Relaxed point defects in ZnTiN2 (Pna21)

Each is one defect in a periodic cell, named by the atoms that it adds and removes. Nearby atoms may have rearranged, and its site needn't be the most stable one. Unless it was free, the lattice is the bulk crystal's, which may come from another functional.

One N vacancy (N31Ti16Zn16, charge +3), loosely relaxed in r2SCAN+rVV10:
63
Lattice="-5.6413 -6.5113 5.1726 5.6413 -6.5113 5.1726 -5.6413 6.5113 5.1726" pbc="T T T"
N 0.434 -2.301 2.058
Ti -0.486 -0.782 2.605
N -3.215 -2.509 4.487
N -0.382 -0.702 4.512
N -3.268 -5.659 4.607
N 2.319 -5.642 4.633
N -0.508 -4.128 4.623
N -3.331 0.863 4.63
Zn 0.49 -2.47 5.149
Ti 0.467 -5.702 5.165
Ti -2.345 -4.071 5.173
Ti 3.303 -4.097 5.186
Zn -5.144 -2.423 5.17
Zn -2.359 -0.81 5.167
Ti -5.183 0.825 5.167
Ti -2.372 2.411 5.178
Zn -5.165 4.066 5.178
N 0.401 -5.788 7.093
N -2.416 -4.007 7.106
N 3.244 -4.036 7.126
N -5.252 0.771 7.088
N -2.483 2.503 7.087
N 0.523 -8.897 7.2
N -2.355 -7.384 7.213
N 3.387 -7.36 7.222
N -5.152 -2.385 7.192
N 0.498 -2.438 7.171
N -2.38 -0.898 7.19
Ti -0.565 -0.981 7.741
Ti -3.33 -8.943 7.775
Ti 2.362 -8.937 7.755
Ti -0.465 -7.349 7.753
Zn 2.304 -5.707 7.782
Zn -0.46 -4.096 7.765
Ti -3.326 -2.457 7.772
Ti -6.105 -0.794 7.754
Zn -3.339 0.792 7.778
Zn -6.118 2.454 7.773
Zn -2.95 -5.677 7.915
Zn -6.283 -3.763 7.931
N -3.228 -9.048 9.675
N -0.418 -7.25 9.665
N -8.876 -2.53 9.684
N -3.204 -2.493 9.691
N -6.045 -0.767 9.673
N -0.399 -0.75 9.658
N -0.502 -10.588 9.792
N -3.378 -5.662 9.835
N -6.1 -4.194 9.836
N -0.517 -4.116 9.796
Zn -7.973 -0.837 10.349
Zn -2.325 -0.787 10.336
Zn -2.324 -7.376 10.353
Ti -2.349 -4.057 10.352
Zn -5.117 -2.426 10.354
Ti -5.161 -5.709 10.495
N -2.398 -3.98 12.262
N -2.307 -7.436 12.372
N -5.244 -5.789 12.558
Ti -3.317 -8.969 12.939
Zn -3.108 -5.717 12.867
Zn -6.245 -3.936 12.867
Ti -5.121 -5.622 14.62

One N vacancy (N31Ti16Zn16, charge -3), loosely relaxed in r2SCAN+rVV10:
63
Lattice="-5.6413 -6.5113 5.1726 5.6413 -6.5113 5.1726 -5.6413 6.5113 5.1726" pbc="T T T"
N 0.492 -2.396 2.052
Ti -0.372 -0.642 2.458
N -3.224 -2.524 4.516
N -0.409 -0.758 4.482
N -3.335 -5.639 4.649
N 2.323 -5.63 4.621
N -0.499 -4.137 4.639
N -3.314 0.875 4.633
Zn 0.481 -2.419 5.14
Zn -2.296 -0.819 5.148
Ti 0.484 -5.696 5.179
Ti -2.354 -4.101 5.199
Ti 3.309 -4.071 5.222
Zn -5.146 -2.491 5.198
Ti -5.152 0.821 5.19
Ti -2.355 2.47 5.167
Zn -5.16 4.117 5.209
Ti -5.223 -5.762 5.288
N 0.428 -5.757 7.097
N -2.44 -4.039 7.119
N 3.172 -3.955 7.132
N -5.235 0.742 7.11
N -2.417 2.532 7.091
N 0.517 -8.903 7.212
N -2.222 -7.38 7.212
N 3.328 -7.394 7.215
N -5.167 -2.431 7.234
N 0.48 -2.384 7.192
N -2.355 -0.875 7.193
Ti -3.307 -8.886 7.746
Zn -3.576 -5.78 7.691
Zn -6.041 -4.344 7.685
Ti -6.12 -0.841 7.75
Ti -0.478 -0.782 7.698
Ti 2.379 -8.943 7.759
Ti -0.43 -7.331 7.793
Zn 2.372 -5.707 7.768
Zn -0.495 -4.068 7.762
Ti -3.308 -2.454 7.754
Zn -3.291 0.828 7.761
Zn -6.126 2.467 7.779
N -0.422 -0.765 9.604
N -3.207 -9.01 9.675
N -0.373 -7.27 9.73
N -8.881 -2.466 9.696
N -3.224 -2.495 9.675
N -6.038 -0.746 9.666
N -0.51 -10.652 9.809
N -3.247 -5.619 9.786
N -6.18 -4.068 9.778
N -0.463 -4.12 9.798
Ti -5.161 -5.667 10.176
Zn -2.332 -7.31 10.342
Ti -2.324 -4.065 10.332
Zn -5.159 -2.445 10.35
Zn -7.973 -0.777 10.37
Zn -2.302 -0.784 10.369
N -5.246 -5.753 12.171
N -2.408 -4.016 12.26
N -2.329 -7.354 12.386
Ti -3.319 -8.912 12.944
Zn -3.364 -5.683 12.95
Zn -6.115 -4.083 12.942

One N vacancy (N31Ti16Zn16, charge -1, atomic moments summing to 1.5 μB), loosely relaxed in r2SCAN+rVV10:
63
Lattice="-5.6413 -6.5113 5.1726 5.6413 -6.5113 5.1726 -5.6413 6.5113 5.1726" pbc="T T T"
N 0.501 -2.375 2.04
Ti -0.413 -0.706 2.473
N -0.391 -0.739 4.449
N -3.218 -2.509 4.507
N -3.343 -5.639 4.648
N 2.319 -5.632 4.623
N -0.503 -4.126 4.629
N -3.312 0.871 4.631
Ti 0.474 -5.69 5.173
Ti -2.355 -4.086 5.184
Ti 3.313 -4.079 5.2
Zn -5.147 -2.467 5.185
Zn 0.483 -2.424 5.154
Zn -2.295 -0.811 5.157
Ti -5.159 0.816 5.18
Ti -2.346 2.45 5.162
Zn -5.153 4.077 5.182
Ti -5.193 -5.735 5.275
N 0.412 -5.762 7.096
N -2.434 -4.017 7.107
N 3.235 -3.993 7.118
N -5.237 0.743 7.102
N -2.407 2.525 7.087
N 0.5 -8.889 7.214
N -2.321 -7.355 7.23
N 3.332 -7.381 7.201
N -5.155 -2.413 7.224
N 0.497 -2.384 7.201
N -2.322 -0.87 7.2
Zn -3.523 -5.696 7.71
Zn -6.019 -4.253 7.708
Ti -0.466 -0.803 7.744
Ti -3.296 -8.927 7.76
Ti 2.361 -8.938 7.753
Ti -0.476 -7.322 7.769
Zn 2.352 -5.704 7.769
Zn -0.493 -4.067 7.759
Ti -3.3 -2.438 7.754
Ti -6.118 -0.832 7.758
Zn -3.295 0.822 7.758
Zn -6.127 2.463 7.766
N -3.21 -9.024 9.687
N -0.389 -7.267 9.694
N -8.869 -2.491 9.679
N -3.228 -2.502 9.676
N -0.41 -0.757 9.662
N -6.052 -0.743 9.679
N -0.491 -10.662 9.817
N -3.292 -5.632 9.775
N -6.152 -4.106 9.774
N -0.484 -4.129 9.796
Zn -2.334 -7.313 10.342
Ti -5.164 -5.685 10.268
Ti -2.341 -4.071 10.332
Zn -5.162 -2.445 10.347
Zn -2.329 -0.797 10.344
Zn -7.986 -0.796 10.367
N -5.239 -5.758 12.219
N -2.417 -4.005 12.259
N -2.326 -7.366 12.385
Ti -3.292 -8.938 12.929
Zn -3.335 -5.688 12.947
Zn -6.113 -4.074 12.945

One N vacancy (N31Ti16Zn16, charge +2, atomic moments summing to 0.6 μB), loosely relaxed in r2SCAN+rVV10:
63
Lattice="-5.6413 -6.5113 5.1726 5.6413 -6.5113 5.1726 -5.6413 6.5113 5.1726" pbc="T T T"
N 0.46 -2.296 2.058
Ti -0.485 -0.79 2.693
N -3.22 -2.511 4.486
N -3.274 -5.659 4.598
N 2.319 -5.639 4.629
N -0.513 -4.129 4.62
N -0.382 -0.704 4.622
N -3.328 0.873 4.627
Ti 0.467 -5.699 5.162
Ti -2.353 -4.077 5.172
Ti 3.304 -4.093 5.185
Zn 0.505 -2.485 5.161
Zn -5.147 -2.437 5.178
Zn -2.378 -0.809 5.173
Ti -5.176 0.828 5.177
Ti -2.365 2.425 5.175
Zn -5.161 4.087 5.183
N 0.405 -5.772 7.088
N -2.437 -4.031 7.105
N 3.259 -4.023 7.119
N -5.256 0.756 7.097
N -2.477 2.509 7.086
N 0.523 -8.868 7.199
N -2.34 -7.37 7.217
N 3.382 -7.336 7.22
N 0.51 -2.464 7.181
N -5.163 -2.424 7.205
N -2.4 -0.906 7.191
Ti 2.369 -8.913 7.748
Ti -0.554 -0.97 7.666
Ti -3.322 -8.928 7.768
Ti -0.468 -7.323 7.761
Zn 2.315 -5.692 7.772
Zn -0.49 -4.105 7.775
Ti -3.331 -2.47 7.772
Ti -6.106 -0.824 7.753
Zn -3.335 0.795 7.777
Zn -6.108 2.465 7.766
Zn -3.15 -5.697 7.861
Zn -6.196 -3.959 7.873
N -0.42 -0.783 9.576
N -3.221 -9.04 9.676
N -0.403 -7.251 9.678
N -8.873 -2.518 9.685
N -3.206 -2.49 9.693
N -6.048 -0.759 9.67
N -0.507 -10.594 9.775
N -3.357 -5.651 9.847
N -0.502 -4.113 9.806
N -6.104 -4.166 9.853
Zn -2.319 -7.36 10.343
Ti -2.339 -4.051 10.348
Zn -5.125 -2.419 10.348
Zn -2.308 -0.784 10.345
Zn -7.974 -0.828 10.355
Ti -5.148 -5.679 10.499
N -2.393 -3.965 12.26
N -2.307 -7.426 12.367
N -5.232 -5.764 12.557
Ti -3.299 -8.971 12.94
Zn -3.11 -5.703 12.869
Zn -6.231 -3.92 12.868
Ti -5.139 -5.647 14.641

One N vacancy (N31Ti16Zn16, charge -2, atomic moments summing to 0.8 μB), loosely relaxed in r2SCAN+rVV10:
63
Lattice="-5.6413 -6.5113 5.1726 5.6413 -6.5113 5.1726 -5.6413 6.5113 5.1726" pbc="T T T"
N 0.494 -2.394 2.043
Ti -0.384 -0.676 2.462
N -0.395 -0.735 4.446
N -3.214 -2.513 4.516
N 2.323 -5.624 4.62
N -0.497 -4.127 4.635
N -3.31 0.872 4.629
N -3.345 -5.632 4.655
Zn 0.488 -2.416 5.147
Ti 0.482 -5.692 5.172
Ti -2.353 -4.094 5.194
Ti 3.317 -4.071 5.218
Zn -5.142 -2.476 5.192
Zn -2.292 -0.812 5.155
Ti -5.154 0.818 5.184
Ti -2.348 2.459 5.158
Zn -5.159 4.091 5.195
Ti -5.211 -5.724 5.336
N 0.424 -5.758 7.091
N -2.445 -4.037 7.114
N 3.165 -3.955 7.125
N -5.233 0.738 7.104
N -2.41 2.527 7.08
N 0.518 -8.902 7.203
N -2.238 -7.387 7.208
N 3.326 -7.393 7.204
N -5.165 -2.429 7.23
N 0.466 -2.369 7.202
N -2.334 -0.875 7.2
Ti -3.299 -8.902 7.747
Zn -3.548 -5.779 7.691
Zn -6.064 -4.317 7.674
Ti -3.308 -2.453 7.749
Ti -6.12 -0.841 7.75
Ti -0.481 -0.787 7.749
Ti 2.374 -8.945 7.757
Ti -0.44 -7.33 7.779
Zn 2.363 -5.707 7.764
Zn -0.5 -4.072 7.756
Zn -3.292 0.827 7.758
Zn -6.123 2.459 7.771
N -3.207 -9.016 9.675
N -0.378 -7.267 9.713
N -8.876 -2.475 9.691
N -3.224 -2.501 9.669
N -6.039 -0.745 9.667
N -0.41 -0.738 9.668
N -0.495 -10.648 9.806
N -3.277 -5.628 9.777
N -6.159 -4.104 9.764
N -0.477 -4.127 9.793
Ti -5.16 -5.681 10.248
Zn -2.33 -7.313 10.341
Ti -2.334 -4.072 10.327
Zn -5.161 -2.452 10.34
Zn -7.977 -0.779 10.363
Zn -2.327 -0.789 10.357
N -5.242 -5.754 12.204
N -2.408 -4.012 12.255
N -2.33 -7.353 12.385
Ti -3.321 -8.91 12.941
Zn -6.116 -4.071 12.946
Zn -3.346 -5.68 12.958

One Zn vacancy (N32Ti16Zn15, charge -2), relaxed in r2SCAN+rVV10:
63
Lattice="-5.6413 -6.5113 5.1726 5.6413 -6.5113 5.1726 -5.6413 6.5113 5.1726" pbc="T T T"
N 0.496 -2.385 2.044
Ti -0.482 -0.821 2.599
N -3.068 -2.511 4.456
N -0.399 -0.741 4.517
N 2.31 -5.656 4.622
N -3.326 -5.636 4.602
N -0.477 -4.142 4.623
N -3.303 0.874 4.611
Ti -5.178 -5.687 5.172
Ti 0.471 -5.708 5.174
Ti -2.348 -4.065 5.16
Ti 3.301 -4.083 5.163
Zn 0.486 -2.453 5.166
Zn -2.361 -0.817 5.184
Ti -5.17 0.815 5.161
Ti -2.339 2.436 5.159
Zn -5.148 4.066 5.182
N -5.243 -5.775 7.109
N 0.41 -5.76 7.093
N -2.421 -4.008 7.095
N 3.222 -4.005 7.098
N -5.228 0.747 7.091
N -2.41 2.514 7.078
N 0.502 -8.896 7.221
N -2.328 -7.382 7.199
N 3.327 -7.376 7.197
N 0.493 -2.385 7.2
N -2.315 -0.85 7.213
N -5.132 -2.373 7.325
Ti -3.29 -8.945 7.747
Zn -6.113 -4.043 7.712
Ti -3.311 -2.428 7.736
Ti -6.105 -0.838 7.732
Ti 2.355 -8.953 7.776
Ti -0.473 -7.329 7.787
Zn -3.305 -5.702 7.761
Zn 2.336 -5.706 7.758
Zn -0.496 -4.071 7.763
Ti -0.471 -0.81 7.753
Zn -3.305 0.822 7.763
Zn -6.129 2.433 7.764
N -0.461 -7.139 9.643
N -3.228 -9.016 9.658
N -8.862 -2.504 9.675
N -3.216 -2.506 9.68
N -0.39 -0.772 9.668
N -6.059 -0.746 9.676
N -0.583 -10.778 9.765
N -3.324 -5.644 9.795
N -6.139 -4.123 9.787
N -0.492 -4.1 9.797
Zn -2.309 -7.342 10.345
Ti -5.165 -5.683 10.338
Ti -2.342 -4.071 10.328
Zn -5.15 -2.434 10.347
Zn -7.978 -0.793 10.341
Zn -2.322 -0.81 10.337
N -2.407 -4.012 12.245
N -5.233 -5.755 12.257
N -2.338 -7.397 12.375
Ti -3.299 -8.954 12.925
Zn -3.3 -5.702 12.926
Zn -6.107 -4.035 12.974

One Zn vacancy (N32Ti16Zn15, charge -1, atomic moments summing to 0.7 μB), loosely relaxed in r2SCAN+rVV10:
63
Lattice="-5.6413 -6.5113 5.1726 5.6413 -6.5113 5.1726 -5.6413 6.5113 5.1726" pbc="T T T"
N 0.497 -2.384 2.041
Ti -0.475 -0.82 2.596
N -3.087 -2.509 4.459
N -0.403 -0.743 4.515
N 2.306 -5.655 4.625
N -3.321 -5.635 4.601
N -0.482 -4.139 4.625
N -3.308 0.87 4.617
Ti -5.175 -5.685 5.164
Ti 0.472 -5.698 5.178
Ti -2.348 -4.066 5.162
Ti 3.301 -4.079 5.159
Zn 0.484 -2.447 5.167
Zn -2.359 -0.815 5.181
Ti -5.171 0.807 5.163
Ti -2.343 2.433 5.161
Zn -5.153 4.064 5.179
N -5.234 -5.775 7.103
N 0.413 -5.757 7.094
N -2.41 -4.003 7.099
N 3.217 -4.004 7.095
N -5.236 0.749 7.096
N -2.414 2.511 7.08
N 0.504 -8.896 7.202
N -2.324 -7.378 7.2
N 3.329 -7.376 7.196
N 0.494 -2.382 7.201
N -2.315 -0.855 7.214
N -5.147 -2.397 7.369
Ti -3.29 -8.944 7.748
Zn -6.133 -4.081 7.716
Ti -6.129 -0.805 7.744
Ti 2.364 -8.948 7.766
Ti -0.472 -7.323 7.778
Zn -3.299 -5.699 7.76
Zn 2.341 -5.704 7.762
Zn -0.48 -4.067 7.766
Ti -3.269 -2.431 7.754
Ti -0.465 -0.806 7.753
Zn -3.303 0.823 7.767
Zn -6.123 2.444 7.767
N -0.459 -7.159 9.644
N -3.232 -9.015 9.66
N -8.866 -2.509 9.675
N -3.209 -2.503 9.682
N -0.388 -0.772 9.667
N -6.074 -0.743 9.674
N -0.578 -10.771 9.757
N -3.32 -5.645 9.795
N -6.141 -4.127 9.778
N -0.491 -4.112 9.798
Zn -2.312 -7.346 10.342
Ti -5.164 -5.69 10.336
Ti -2.335 -4.083 10.337
Zn -5.157 -2.436 10.3
Zn -7.996 -0.801 10.347
Zn -2.311 -0.795 10.338
N -2.402 -4.011 12.25
N -5.234 -5.749 12.253
N -2.337 -7.389 12.374
Ti -3.3 -8.953 12.926
Zn -3.305 -5.694 12.924
Zn -6.112 -4.037 12.964

One Ti vacancy (N32Ti15Zn16, charge -4), loosely relaxed in r2SCAN+rVV10:
63
Lattice="-5.6413 -6.5113 5.1726 5.6413 -6.5113 5.1726 -5.6413 6.5113 5.1726" pbc="T T T"
N 0.524 -2.383 2.024
Ti -0.475 -0.818 2.662
N -3.265 -2.502 4.436
N 2.295 -5.66 4.611
N -3.107 -5.61 4.57
N -0.459 -4.141 4.599
N -0.471 -0.835 4.607
N -3.327 0.865 4.604
Ti 0.468 -5.71 5.147
Ti -2.361 -4.099 5.139
Ti 3.311 -4.059 5.159
Zn -5.156 -2.528 5.159
Zn 0.495 -2.488 5.192
Zn -2.396 -0.847 5.177
Ti -5.164 0.822 5.171
Ti -2.361 2.441 5.17
Zn -5.176 4.177 5.168
N 0.398 -5.767 7.085
N -2.399 -4.003 7.115
N 3.226 -3.981 7.128
N -5.247 0.748 7.09
N -2.439 2.486 7.077
N 0.485 -8.899 7.199
N -2.289 -7.386 7.202
N 3.306 -7.353 7.191
N -5.141 -2.379 7.195
N 0.54 -2.431 7.194
N -2.388 -0.888 7.183
N -5.234 -5.779 7.633
Ti -3.286 -8.948 7.747
Ti 2.342 -8.933 7.712
Zn -3.289 -5.699 7.726
Zn 2.338 -5.687 7.74
Zn -6.13 -4.059 7.724
Ti -6.124 -0.825 7.745
Ti -0.473 -0.817 7.705
Ti -0.46 -7.338 7.765
Zn -0.477 -4.054 7.774
Ti -3.296 -2.449 7.771
Zn -3.306 0.793 7.774
Zn -6.126 2.462 7.754
N -0.496 -0.889 9.491
N -3.268 -8.986 9.647
N -0.658 -10.474 9.741
N -0.389 -7.246 9.681
N -8.867 -2.496 9.703
N -3.248 -2.513 9.691
N -6.034 -0.78 9.651
N -3.249 -5.645 9.832
N -6.179 -4.082 9.826
N -0.466 -4.128 9.804
Ti -5.171 -5.704 10.158
Zn -2.325 -7.345 10.345
Ti -2.327 -4.067 10.33
Zn -8.014 -0.775 10.346
Zn -2.24 -0.757 10.326
Zn -5.161 -2.453 10.359
N -5.216 -5.738 12.129
N -2.4 -3.987 12.239
N -2.322 -7.384 12.371
Ti -3.292 -8.942 12.951
Zn -3.4 -5.685 12.989
Zn -6.093 -4.163 12.989

One Ti vacancy (N32Ti15Zn16, charge -3, atomic moments summing to 0.7 μB), loosely relaxed in r2SCAN+rVV10:
63
Lattice="-5.6413 -6.5113 5.1726 5.6413 -6.5113 5.1726 -5.6413 6.5113 5.1726" pbc="T T T"
N 0.529 -2.383 2.032
Ti -0.475 -0.818 2.666
N -3.264 -2.502 4.449
N 2.292 -5.662 4.611
N -3.121 -5.614 4.575
N -0.456 -4.136 4.604
N -0.462 -0.841 4.607
N -3.327 0.867 4.614
Ti -2.362 -4.104 5.14
Ti 0.456 -5.708 5.151
Ti 3.29 -4.09 5.169
Zn -5.157 -2.527 5.151
Zn 0.496 -2.489 5.203
Zn -2.39 -0.847 5.179
Ti -5.165 0.823 5.168
Ti -2.362 2.447 5.168
Zn -5.17 4.176 5.18
N 0.395 -5.762 7.089
N -2.402 -4.001 7.115
N 3.224 -3.995 7.114
N -5.243 0.748 7.085
N -2.432 2.492 7.084
N 0.488 -8.896 7.194
N -2.294 -7.394 7.204
N 3.302 -7.358 7.206
N -5.141 -2.382 7.186
N 0.521 -2.399 7.214
N -2.359 -0.877 7.193
N -5.239 -5.774 7.636
Ti 2.343 -8.94 7.724
Zn -3.291 -5.701 7.708
Zn -6.13 -4.055 7.729
Ti -6.123 -0.826 7.743
Ti -0.463 -0.778 7.697
Ti -3.287 -8.95 7.754
Ti -0.464 -7.336 7.761
Zn 2.331 -5.695 7.752
Zn -0.483 -4.051 7.77
Ti -3.292 -2.447 7.758
Zn -3.31 0.797 7.767
Zn -6.126 2.459 7.756
N -6.036 -0.776 9.649
N -0.509 -0.849 9.55
N -0.627 -10.51 9.699
N -3.237 -9.017 9.672
N -0.393 -7.26 9.683
N -8.875 -2.495 9.691
N -3.24 -2.508 9.68
N -3.249 -5.649 9.823
N -6.18 -4.077 9.825
N -0.464 -4.112 9.802
Ti -5.167 -5.705 10.126
Ti -2.328 -4.068 10.327
Zn -8.014 -0.777 10.343
Zn -2.327 -7.339 10.352
Zn -5.155 -2.444 10.351
Zn -2.286 -0.776 10.352
N -5.206 -5.75 12.123
N -2.401 -3.991 12.238
N -2.323 -7.388 12.373
Ti -3.292 -8.942 12.943
Zn -6.095 -4.149 12.92
Zn -3.38 -5.686 12.989

One interstitial N atom (N33Ti16Zn16, charge +1), loosely relaxed in r2SCAN+rVV10:
65
Lattice="-5.6413 -6.5113 5.1726 5.6413 -6.5113 5.1726 -5.6413 6.5113 5.1726" pbc="T T T"
N 0.49 -2.361 2.063
Ti -0.505 -0.859 2.699
N -3.234 -2.521 4.495
N -3.288 -5.654 4.589
N 2.336 -5.652 4.646
N -0.502 -4.147 4.621
N -3.335 0.876 4.616
N -0.409 -0.75 4.722
Ti 0.482 -5.696 5.182
Ti -2.347 -4.078 5.159
Ti 3.299 -4.087 5.185
Zn -5.16 -2.454 5.178
Zn 0.512 -2.502 5.161
Zn -2.401 -0.812 5.172
Ti -5.175 0.825 5.171
Ti -2.377 2.43 5.189
Zn -5.177 4.087 5.179
N -5.445 -6.131 6.479
N 0.409 -5.774 7.103
N -2.391 -3.984 7.082
N 3.275 -4.01 7.12
N -5.246 0.767 7.093
N -2.47 2.499 7.101
N 0.502 -8.875 7.212
N -2.345 -7.357 7.226
N 3.336 -7.371 7.237
N 0.547 -2.476 7.169
N -5.147 -2.346 7.196
N -2.414 -0.889 7.187
Ti -0.525 -0.934 7.546
N -5.152 -5.587 7.554
Ti -3.303 -8.94 7.771
Ti 2.348 -8.935 7.761
Ti -0.473 -7.328 7.766
Zn 2.34 -5.692 7.76
Zn -0.461 -4.078 7.781
Ti -3.315 -2.444 7.773
Ti -6.11 -0.788 7.77
Zn -3.332 0.792 7.793
Zn -6.108 2.451 7.773
Zn -3.043 -5.637 7.909
Zn -6.203 -3.814 7.93
N -0.459 -0.869 9.439
N -0.524 -10.596 9.75
N -3.212 -9.034 9.68
N -0.401 -7.258 9.678
N -8.878 -2.507 9.695
N -3.223 -2.505 9.695
N -6.05 -0.744 9.692
N -0.504 -4.123 9.804
N -3.313 -5.65 9.879
N -6.14 -4.12 9.891
Zn -2.281 -0.814 10.348
Zn -2.316 -7.356 10.363
Ti -5.166 -5.694 10.447
Ti -2.335 -4.057 10.371
Zn -5.131 -2.41 10.372
Zn -7.99 -0.814 10.368
N -2.392 -3.975 12.282
N -2.305 -7.409 12.382
N -5.222 -5.749 12.457
Ti -3.29 -8.962 12.943
Zn -3.183 -5.704 12.867
Zn -6.202 -3.972 12.857
Ti -5.181 -5.702 14.786

One interstitial N atom (N33Ti16Zn16, charge +3), loosely relaxed in r2SCAN+rVV10:
65
Lattice="-5.6413 -6.5113 5.1726 5.6413 -6.5113 5.1726 -5.6413 6.5113 5.1726" pbc="T T T"
N 0.446 -2.396 2.062
Ti -0.887 -1.567 3.13
N -3.09 -2.42 4.361
N -3.233 -5.597 4.56
N 2.326 -5.627 4.648
N -0.482 -4.027 4.552
N -3.33 0.897 4.59
N -0.413 -0.747 4.81
Ti 0.47 -5.653 5.138
Ti -2.316 -4.017 5.127
Zn -5.108 -2.4 5.13
Ti -5.172 0.836 5.124
Ti 3.325 -4.078 5.18
Ti -2.364 2.437 5.17
Zn -5.156 4.109 5.182
Zn 0.623 -2.501 5.279
Zn -2.454 -0.73 5.295
N -5.169 -5.619 6.773
N -5.201 0.715 7.045
N 0.397 -8.88 7.132
N 0.403 -5.755 7.052
N -2.392 -3.969 7.061
N 3.247 -4.02 7.11
N -2.498 2.515 7.08
N 3.315 -7.42 7.21
N -2.37 -7.35 7.192
N -5.12 -2.396 7.155
N 0.527 -2.45 7.239
N -2.398 -0.88 7.259
N -5.632 -6.44 7.389
Ti 2.227 -8.957 7.631
Ti -0.498 -7.304 7.717
Zn 2.34 -5.722 7.74
Ti -0.531 -0.933 7.681
Ti -6.085 -0.815 7.729
Zn -6.084 2.319 7.687
Ti -3.328 -8.925 7.762
Zn -0.458 -4.088 7.779
Ti -3.314 -2.454 7.803
Zn -3.325 0.825 7.809
Zn -2.946 -5.633 7.897
Zn -6.27 -3.767 7.904
N -0.397 -7.246 9.633
N -0.405 -0.757 9.585
N -6.039 -0.716 9.645
N -0.484 -10.555 9.749
N -3.193 -9.031 9.669
N -8.856 -2.491 9.698
N -3.228 -2.501 9.723
N -3.369 -5.651 9.826
N -6.114 -4.185 9.82
N -0.505 -4.098 9.797
Zn -2.304 -7.345 10.332
Ti -2.341 -4.065 10.341
Zn -5.171 -2.417 10.297
Zn -7.967 -0.784 10.336
Zn -2.29 -0.791 10.346
Ti -5.149 -5.669 10.531
N -2.381 -3.962 12.251
N -2.286 -7.42 12.35
N -5.208 -5.735 12.559
Zn -3.101 -5.709 12.858
Zn -6.271 -3.948 12.869
Ti -3.282 -8.954 12.957
Ti -5.116 -5.618 14.649

One interstitial N atom (N33Ti16Zn16, charge -3), loosely relaxed in r2SCAN+rVV10:
65
Lattice="-5.6413 -6.5113 5.1726 5.6413 -6.5113 5.1726 -5.6413 6.5113 5.1726" pbc="T T T"
N 0.434 -2.41 2.026
Ti -0.46 -0.833 2.609
N -3.539 -5.649 4.521
N -0.437 -4.097 4.541
N -3.163 -2.625 4.467
N -0.398 -0.748 4.532
N 2.376 -5.619 4.656
N -3.202 0.846 4.676
Zn -5.096 -2.444 5.031
Ti -5.118 0.82 5.034
Ti -5.271 -5.672 5.149
Ti 0.392 -5.71 5.225
Ti 3.291 -4.087 5.234
Zn 0.449 -2.454 5.207
Zn -2.349 -0.932 5.169
Ti -2.315 2.446 5.176
Zn -5.183 4.079 5.185
Ti -2.179 -4.46 5.34
N -1.337 -6.075 5.973
N -5.18 0.795 6.937
N -5.086 -2.439 7.049
N -5.258 -5.766 7.093
N -2.415 2.474 7.073
N 0.451 -8.798 7.182
N 3.366 -7.425 7.224
N -2.407 -3.96 7.231
N 3.29 -3.973 7.164
N 0.506 -2.356 7.225
N -2.327 -0.876 7.205
N 0.668 -5.696 7.265
N -2.559 -7.519 7.491
Ti -0.559 -7.171 7.601
Ti -6.017 -0.826 7.57
Ti -0.49 -0.806 7.744
Zn -6.154 2.396 7.716
Ti 2.334 -8.973 7.784
Zn -3.351 -5.698 7.808
Zn 2.513 -5.711 7.833
Zn -0.42 -4.071 7.773
Zn -6.065 -4.027 7.754
Ti -3.317 -2.411 7.786
Zn -3.325 0.794 7.8
Ti -3.393 -9.077 7.869
N -5.615 -0.802 9.331
N -0.428 -7.23 9.612
N -0.545 -10.601 9.748
N -8.883 -2.5 9.683
N -3.197 -2.515 9.717
N -0.451 -0.768 9.652
N -3.269 -9.063 9.799
N -3.338 -5.653 9.832
N -6.106 -4.098 9.786
N -0.48 -4.104 9.795
Zn -2.322 -7.352 10.318
Ti -5.179 -5.682 10.348
Ti -2.334 -4.085 10.317
Zn -5.134 -2.405 10.347
Zn -2.366 -0.799 10.371
Zn -8.28 -0.833 10.488
N -2.434 -4.028 12.228
N -5.282 -5.731 12.251
N -2.323 -7.374 12.377
Ti -3.269 -8.919 12.924
Zn -3.324 -5.712 12.894
Zn -6.145 -3.992 12.91

One interstitial N atom (N33Ti16Zn16, charge +2, atomic moments summing to 0.8 μB), loosely relaxed in r2SCAN+rVV10:
65
Lattice="-5.6413 -6.5113 5.1726 5.6413 -6.5113 5.1726 -5.6413 6.5113 5.1726" pbc="T T T"
N 0.454 -2.327 2.059
Ti -0.52 -0.868 2.726
N -3.232 -2.525 4.493
N -3.291 -5.66 4.586
N 2.33 -5.656 4.647
N -0.507 -4.144 4.619
N -3.339 0.877 4.617
N -0.408 -0.731 4.67
Ti 0.475 -5.7 5.181
Ti -2.349 -4.087 5.16
Ti 3.293 -4.094 5.183
Zn -5.161 -2.461 5.18
Zn 0.508 -2.502 5.154
Zn -2.42 -0.81 5.171
Ti -5.182 0.823 5.171
Ti -2.383 2.424 5.197
Zn -5.18 4.084 5.166
N -5.357 -6.014 6.464
N 0.405 -5.785 7.104
N -2.403 -4.005 7.087
N 3.26 -4.015 7.119
N -5.25 0.763 7.093
N -2.493 2.501 7.105
N 0.512 -8.889 7.211
N -2.336 -7.378 7.224
N 3.368 -7.362 7.23
N 0.531 -2.477 7.155
N -5.154 -2.374 7.2
N -2.423 -0.902 7.179
N -5.077 -5.51 7.496
Ti -0.546 -0.957 7.558
Ti -3.319 -8.935 7.777
Ti 2.349 -8.931 7.763
Ti -0.463 -7.344 7.77
Zn 2.327 -5.69 7.763
Zn -0.459 -4.086 7.777
Ti -3.323 -2.46 7.776
Ti -6.107 -0.797 7.768
Zn -3.337 0.786 7.793
Zn -6.108 2.445 7.772
Zn -2.936 -5.667 7.958
Zn -6.265 -3.768 7.97
N -0.453 -0.857 9.447
N -0.527 -10.605 9.747
N -3.217 -9.037 9.676
N -0.406 -7.264 9.682
N -8.882 -2.516 9.698
N -3.219 -2.504 9.698
N -6.051 -0.751 9.688
N -0.509 -4.122 9.802
N -3.328 -5.652 9.898
N -6.129 -4.138 9.904
Zn -2.284 -0.811 10.334
Zn -2.317 -7.368 10.373
Ti -2.334 -4.053 10.377
Zn -5.127 -2.408 10.372
Zn -7.988 -0.821 10.364
Ti -5.159 -5.685 10.495
N -2.392 -3.968 12.287
N -2.303 -7.424 12.385
N -5.225 -5.76 12.501
Ti -3.306 -8.964 12.945
Zn -3.135 -5.709 12.866
Zn -6.233 -3.952 12.852
Ti -5.173 -5.687 14.684
